Relaxed structures from a DFT study of gaseous GaH3(py); name: trihydrido(pyridine)gallium

They can include metastable forms and fragments. An ion may have rearranged or come apart. Learned potentials proposed many of the starting structures.

The neutral form of GaH3(py) (5 C, 1 Ga, 8 H and 1 N atoms, singlet), relaxed in ωB97X-D3(BJ):
15
pbc="F F F"
Ga 1.534 -2.173 -0.068
H 1.322 -2.568 -1.587
H 2.916 -1.523 0.344
H 0.799 -3.039 1.035
C 0.166 0.227 1.117
C -0.621 1.37 1.209
C -1.28 1.821 0.064
C -1.127 1.112 -1.126
C -0.32 -0.022 -1.129
N 0.308 -0.447 -0.029
H 0.705 -0.175 1.979
H -0.713 1.894 2.163
H -1.907 2.716 0.102
H -1.624 1.429 -2.046
H -0.159 -0.622 -2.028

The cation of GaH3(py) (5 C, 1 Ga, 8 H and 1 N atoms, charge +1, doublet), relaxed in ωB97X-D3(BJ):
15
pbc="F F F"
Ga 1.392 -2.065 -0.279
H 1.393 -2.658 -1.693
H 2.632 -1.873 0.815
H 1.333 -2.801 1.209
C 0.172 0.203 1.065
C -0.604 1.343 1.197
C -1.284 1.826 0.077
C -1.166 1.152 -1.141
C -0.373 0.017 -1.2
N 0.282 -0.444 -0.114
H 0.724 -0.218 1.91
H -0.672 1.843 2.166
H -1.903 2.725 0.152
H -1.681 1.5 -2.038
H -0.245 -0.549 -2.126

The anion of GaH3(py) (5 C, 1 Ga, 8 H and 1 N atoms, charge -1, doublet), relaxed in ωB97X-D3(BJ):
15
pbc="F F F"
Ga -2.291 1.002 0.568
H -3.247 -0.255 0.872
H -2.711 1.863 -0.724
H -2.058 1.921 1.87
C 0.336 0.826 -0.783
C 1.584 0.339 -1.073
C 2.055 -0.87 -0.472
C 1.142 -1.512 0.422
C -0.094 -0.974 0.668
N -0.543 0.2 0.085
H -0.039 1.747 -1.239
H 2.212 0.896 -1.778
H 3.046 -1.278 -0.684
H 1.414 -2.448 0.923
H -0.804 -1.458 1.345

The neutral form of GaH2(py) (5 C, 1 Ga, 7 H and 1 N atoms, doublet), relaxed in ωB97X-D3(BJ):
14
pbc="F F F"
Ga -2.322 -1.234 0.326
H -3.437 -0.369 0.979
H -2.354 -2.708 -0.168
C 0.408 -1.015 -0.476
C 1.612 -0.39 -0.654
C 1.8 0.957 -0.255
C 0.686 1.612 0.33
C -0.506 0.962 0.492
N -0.695 -0.37 0.099
H 0.241 -2.052 -0.775
H 2.427 -0.956 -1.112
H 2.755 1.466 -0.391
H 0.761 2.65 0.665
H -1.377 1.446 0.939

The cation of GaH2(py) (5 C, 1 Ga, 7 H and 1 N atoms, charge +1, singlet), relaxed in ωB97X-D3(BJ):
14
pbc="F F F"
Ga -2.386 -1.274 0.337
H -3.387 -0.3 0.985
H -2.263 -2.716 -0.189
C 0.389 -1.004 -0.463
C 1.616 -0.387 -0.649
C 1.766 0.943 -0.25
C 0.684 1.615 0.325
C -0.514 0.937 0.481
N -0.653 -0.349 0.092
H 0.213 -2.042 -0.756
H 2.439 -0.944 -1.101
H 2.724 1.455 -0.386
H 0.765 2.654 0.649
H -1.393 1.412 0.924

The anion of GaH2(py) (5 C, 1 Ga, 7 H and 1 N atoms, charge -1, singlet), relaxed in ωB97X-D3(BJ):
14
pbc="F F F"
Ga -2.271 -1.406 0.723
H -3.464 -0.319 0.731
H -2.401 -2.594 -0.361
C 0.412 -1.011 -0.437
C 1.612 -0.386 -0.657
C 1.81 0.975 -0.274
C 0.682 1.617 0.319
C -0.492 0.938 0.514
N -0.675 -0.392 0.163
H 0.247 -2.052 -0.729
H 2.414 -0.954 -1.142
H 2.757 1.495 -0.44
H 0.733 2.669 0.623
H -1.364 1.42 0.966
